Relaxed structures: P63/mmc GaS(0001) on F-43m BeSe(110)

10 cells of GaS(0001) on 6 of BeSe(110), with [1-100] along [1-1-2]; the film is strained by +1.9% and −0.2% in the plane and −0.3% along its normal. The learned potential PET-MAD placed the film on the substrate, for up to three pairs of terminations. DFT then relaxed up to 6 Å on each side of the interface, with the rest of the substrate held and the rest of the film rigid, and the same atoms of each slab alone.

The interface (60 Be, 60 Ga, 60 S and 60 Se atoms), relaxed in r2SCAN+rVV10:
240
Lattice="3.6455 5.1555 0 -14.582 10.311 0 0 0 53.76" pbc="T T F"
Se 0.002 1.208 6.886
Se -7.289 6.363 6.886
Se -3.643 6.363 6.886
Se 0.002 6.363 6.886
Se -10.934 11.519 6.886
Se -7.289 11.519 6.886
Be -1.821 2.209 7.434
Be -9.112 7.365 7.434
Be -5.466 7.365 7.434
Be -1.821 7.365 7.434
Be -12.757 12.52 7.434
Be -9.112 12.52 7.434
Be 0.003 0.011 8.764
Se -5.467 3.871 8.826
Se -1.821 3.871 8.826
Se 1.824 3.871 8.826
Be -7.288 5.167 8.764
Be -3.643 5.167 8.764
Be 0.003 5.167 8.764
Se -12.758 9.027 8.826
Se -9.112 9.027 8.826
Se -5.467 9.027 8.826
Be -10.934 10.322 8.764
Be -7.288 10.322 8.764
Se 0.001 1.28 10.633
Se -7.29 6.436 10.633
Se -3.645 6.436 10.633
Se 0.001 6.436 10.633
Se -10.936 11.591 10.633
Se -7.29 11.591 10.633
Be -1.821 2.573 10.655
Be -9.112 7.729 10.655
Be -5.467 7.729 10.655
Be -1.821 7.729 10.655
Be -12.758 12.884 10.655
Be -9.112 12.884 10.655
Be 0 0 12.455
Se -5.468 3.867 12.455
Se -1.823 3.867 12.455
Se 1.823 3.867 12.455
Be -7.291 5.155 12.455
Be -3.646 5.155 12.455
Be 0 5.155 12.455
Se -12.759 9.022 12.455
Se -9.114 9.022 12.455
Se -5.468 9.022 12.455
Be -10.937 10.311 12.455
Be -7.291 10.311 12.455
Se 0 1.289 14.278
Be -1.823 2.578 14.278
Be 1.823 2.578 14.278
Se -7.291 6.444 14.278
Se -3.646 6.444 14.278
Se 0 6.444 14.278
Be -9.114 7.733 14.278
Be -5.468 7.733 14.278
Be -1.823 7.733 14.278
Se -10.937 11.6 14.278
Se -7.291 11.6 14.278
Be -9.114 12.889 14.278
Be 0 0 16.1
Se -5.468 3.867 16.1
Se -1.823 3.867 16.1
Se 1.823 3.867 16.1
Be -7.291 5.155 16.1
Be -3.646 5.155 16.1
Be 0 5.155 16.1
Se -12.759 9.022 16.1
Se -9.114 9.022 16.1
Se -5.468 9.022 16.1
Be -10.937 10.311 16.1
Be -7.291 10.311 16.1
Se 0 1.289 17.923
Be -1.823 2.578 17.923
Be 1.823 2.578 17.923
Se -7.291 6.444 17.923
Se -3.646 6.444 17.923
Se 0 6.444 17.923
Be -9.114 7.733 17.923
Be -5.468 7.733 17.923
Be -1.823 7.733 17.923
Se -10.937 11.6 17.923
Se -7.291 11.6 17.923
Be -9.114 12.889 17.923
Se -1.826 3.857 19.745
Se 1.823 3.86 19.745
Be -0.003 5.149 19.725
Be -3.649 5.151 19.726
Se -1.826 9.014 19.744
Be -10.936 10.307 19.726
Be -7.29 10.306 19.727
Be -3.648 10.308 19.727
Se -9.113 14.169 19.743
Be -10.935 15.462 19.725
Se -9.114 9.014 19.75
Se -5.468 9.012 19.751
Se 0.004 1.301 21.552
Be -1.827 2.582 21.61
Be 1.827 2.591 21.615
Se -3.65 6.45 21.558
Se -7.295 6.455 21.557
Se -0.007 6.45 21.553
Be -9.115 7.745 21.624
Be -5.471 7.744 21.626
Be -1.83 7.742 21.61
Se -10.934 11.608 21.556
Se -7.288 11.604 21.558
Be -9.108 12.895 21.608
Be -3.651 4.803 22.959
Be -0.007 4.806 22.958
Be -10.931 9.965 22.963
Be -7.292 9.964 22.969
Be -3.656 9.971 22.966
Be -10.926 15.123 22.953
Se -1.829 3.778 23.481
Se 1.829 3.807 23.48
Se -9.113 8.948 23.502
Se -5.471 8.948 23.501
Se -1.836 8.95 23.476
Se -9.106 14.096 23.475
S 1.451 2.707 26.909
S -1.44 4.793 26.907
S 1.833 6.328 26.87
S -4.352 6.84 26.862
S -1.068 8.388 26.912
S -7.286 8.906 26.885
S -3.991 10.457 26.864
S -10.213 10.969 26.863
S -6.93 12.506 26.863
S -9.857 14.582 26.915
Ga -5.565 5.143 27.939
Ga -8.5 7.194 27.93
Ga -5.204 8.741 27.922
Ga -11.412 9.254 27.932
Ga -8.138 10.806 27.936
Ga 0.241 1.012 27.968
Ga -2.642 3.069 27.951
Ga 0.633 4.625 27.952
Ga -2.293 6.688 27.956
Ga -11.056 12.857 27.95
Ga 0.253 1.011 30.391
Ga -2.655 3.071 30.383
Ga 0.624 4.62 30.384
Ga -5.576 5.137 30.378
Ga -2.297 6.682 30.386
Ga -8.493 7.195 30.374
Ga -5.208 8.743 30.37
Ga -11.406 9.259 30.375
Ga -8.13 10.806 30.377
Ga -11.044 12.865 30.383
S 1.466 2.719 31.438
S -1.451 4.781 31.438
S 1.83 6.328 31.438
S -4.367 6.843 31.438
S -1.086 8.39 31.438
S -7.283 8.905 31.438
S -4.002 10.452 31.438
S -10.2 10.967 31.438
S -6.919 12.514 31.438
S -9.835 14.576 31.438
S 0.261 1.011 34.59
S -2.655 3.073 34.59
S 0.626 4.62 34.59
S -5.572 5.136 34.59
S -2.291 6.682 34.59
S -8.488 7.198 34.59
S -5.207 8.744 34.59
S -11.405 9.26 34.59
S -8.124 10.807 34.59
S -11.04 12.869 34.59
Ga 1.47 2.72 35.651
Ga -1.447 4.782 35.651
Ga 1.834 6.329 35.651
Ga -4.363 6.844 35.651
Ga -1.082 8.391 35.651
Ga -7.28 8.906 35.651
Ga -3.999 10.453 35.651
Ga -10.196 10.969 35.651
Ga -6.915 12.515 35.651
Ga -9.831 14.578 35.651
Ga 1.471 2.72 38.091
Ga -1.445 4.782 38.091
Ga 1.836 6.329 38.091
Ga -4.362 6.844 38.091
Ga -1.081 8.391 38.091
Ga -7.278 8.907 38.091
Ga -3.997 10.453 38.091
Ga -10.194 10.969 38.091
Ga -6.913 12.515 38.091
Ga -9.83 14.578 38.091
S 0.262 1.01 39.151
S -2.654 3.072 39.151
S 0.627 4.619 39.151
S -5.571 5.134 39.151
S -2.29 6.681 39.151
S -8.487 7.197 39.151
S -5.206 8.743 39.151
S -11.403 9.259 39.151
S -8.123 10.805 39.151
S -11.039 12.867 39.151
S 1.47 2.711 42.303
S -1.447 4.774 42.303
S 1.834 6.32 42.303
S -4.363 6.836 42.303
S -1.082 8.382 42.303
S -7.279 8.898 42.303
S -3.999 10.444 42.303
S -10.196 10.96 42.303
S -6.915 12.507 42.303
S -9.831 14.569 42.303
Ga 0.263 1.002 43.363
Ga -2.654 3.064 43.363
Ga 0.627 4.611 43.363
Ga -5.57 5.126 43.363
Ga -2.289 6.673 43.363
Ga -8.486 7.189 43.363
Ga -5.205 8.735 43.363
Ga -11.403 9.251 43.363
Ga -8.122 10.797 43.363
Ga -11.038 12.86 43.363
Ga 0.261 1.007 45.808
Ga -2.655 3.069 45.808
Ga 0.625 4.615 45.808
Ga -5.572 5.131 45.808
Ga -2.291 6.678 45.808
Ga -8.488 7.193 45.808
Ga -5.207 8.74 45.808
Ga -11.405 9.255 45.808
Ga -8.124 10.802 45.808
Ga -11.04 12.864 45.808
S 1.469 2.715 46.875
S -1.447 4.777 46.875
S 1.833 6.324 46.875
S -4.364 6.84 46.875
S -1.083 8.386 46.875
S -7.28 8.902 46.875
S -3.999 10.448 46.875
S -10.197 10.964 46.875
S -6.916 12.511 46.875
S -9.832 14.573 46.875

The strained slab of P63/mmc GaS(0001) alone (60 Ga and 60 S atoms), relaxed in r2SCAN+rVV10:
120
Lattice="3.6455 5.1555 0 -14.582 10.311 0 0 0 33.6" pbc="T T F"
S 1.465 2.719 6.795
S -1.451 4.781 6.795
S 1.83 6.327 6.795
S -4.368 6.843 6.795
S -1.087 8.39 6.795
S -7.284 8.905 6.795
S -4.003 10.452 6.795
S -10.201 10.967 6.795
S -6.92 12.514 6.795
S -9.836 14.576 6.795
Ga 0.256 1.009 7.862
Ga -2.66 3.071 7.862
Ga 0.621 4.617 7.862
Ga -5.577 5.133 7.862
Ga -2.296 6.68 7.862
Ga -8.493 7.195 7.862
Ga -5.212 8.742 7.862
Ga -11.409 9.257 7.862
Ga -8.129 10.804 7.862
Ga -11.045 12.866 7.862
Ga 0.256 1.01 10.307
Ga -2.66 3.072 10.307
Ga 0.621 4.619 10.307
Ga -5.576 5.134 10.307
Ga -2.295 6.681 10.307
Ga -8.493 7.197 10.307
Ga -5.212 8.743 10.307
Ga -11.409 9.259 10.307
Ga -8.128 10.805 10.307
Ga -11.045 12.868 10.307
S 1.463 2.719 11.368
S -1.453 4.782 11.368
S 1.828 6.328 11.368
S -4.37 6.844 11.368
S -1.089 8.39 11.368
S -7.286 8.906 11.368
S -4.005 10.453 11.368
S -10.202 10.968 11.368
S -6.921 12.515 11.368
S -9.838 14.577 11.368
S 0.259 1.012 14.52
S -2.658 3.074 14.52
S 0.623 4.621 14.52
S -5.574 5.136 14.52
S -2.293 6.683 14.52
S -8.491 7.198 14.52
S -5.21 8.745 14.52
S -11.407 9.261 14.52
S -8.126 10.807 14.52
S -11.042 12.869 14.52
Ga 1.467 2.72 15.581
Ga -1.449 4.783 15.581
Ga 1.832 6.329 15.581
Ga -4.366 6.845 15.581
Ga -1.085 8.392 15.581
Ga -7.282 8.907 15.581
Ga -4.001 10.454 15.581
Ga -10.199 10.969 15.581
Ga -6.918 12.516 15.581
Ga -9.834 14.578 15.581
Ga 1.469 2.721 18.021
Ga -1.448 4.783 18.021
Ga 1.833 6.33 18.021
Ga -4.364 6.845 18.021
Ga -1.083 8.392 18.021
Ga -7.28 8.907 18.021
Ga -3.999 10.454 18.021
Ga -10.197 10.969 18.021
Ga -6.916 12.516 18.021
Ga -9.832 14.578 18.021
S 0.26 1.01 19.081
S -2.657 3.073 19.081
S 0.624 4.619 19.081
S -5.573 5.135 19.081
S -2.292 6.681 19.081
S -8.49 7.197 19.081
S -5.209 8.744 19.081
S -11.406 9.259 19.081
S -8.125 10.806 19.081
S -11.042 12.868 19.081
S 1.467 2.712 22.233
S -1.449 4.774 22.233
S 1.832 6.321 22.233
S -4.365 6.836 22.233
S -1.085 8.383 22.233
S -7.282 8.899 22.233
S -4.001 10.445 22.233
S -10.198 10.961 22.233
S -6.917 12.507 22.233
S -9.834 14.569 22.233
Ga 0.26 1.003 23.293
Ga -2.656 3.065 23.293
Ga 0.625 4.611 23.293
Ga -5.572 5.127 23.293
Ga -2.292 6.674 23.293
Ga -8.489 7.189 23.293
Ga -5.208 8.736 23.293
Ga -11.405 9.251 23.293
Ga -8.124 10.798 23.293
Ga -11.041 12.86 23.293
Ga 0.258 1.007 25.738
Ga -2.658 3.069 25.738
Ga 0.623 4.616 25.738
Ga -5.574 5.132 25.738
Ga -2.293 6.678 25.738
Ga -8.491 7.194 25.738
Ga -5.21 8.741 25.738
Ga -11.407 9.256 25.738
Ga -8.126 10.803 25.738
Ga -11.043 12.865 25.738
S 1.466 2.716 26.805
S -1.45 4.778 26.805
S 1.831 6.325 26.805
S -4.366 6.84 26.805
S -1.085 8.387 26.805
S -7.283 8.902 26.805
S -4.002 10.449 26.805
S -10.199 10.964 26.805
S -6.918 12.511 26.805
S -9.835 14.573 26.805
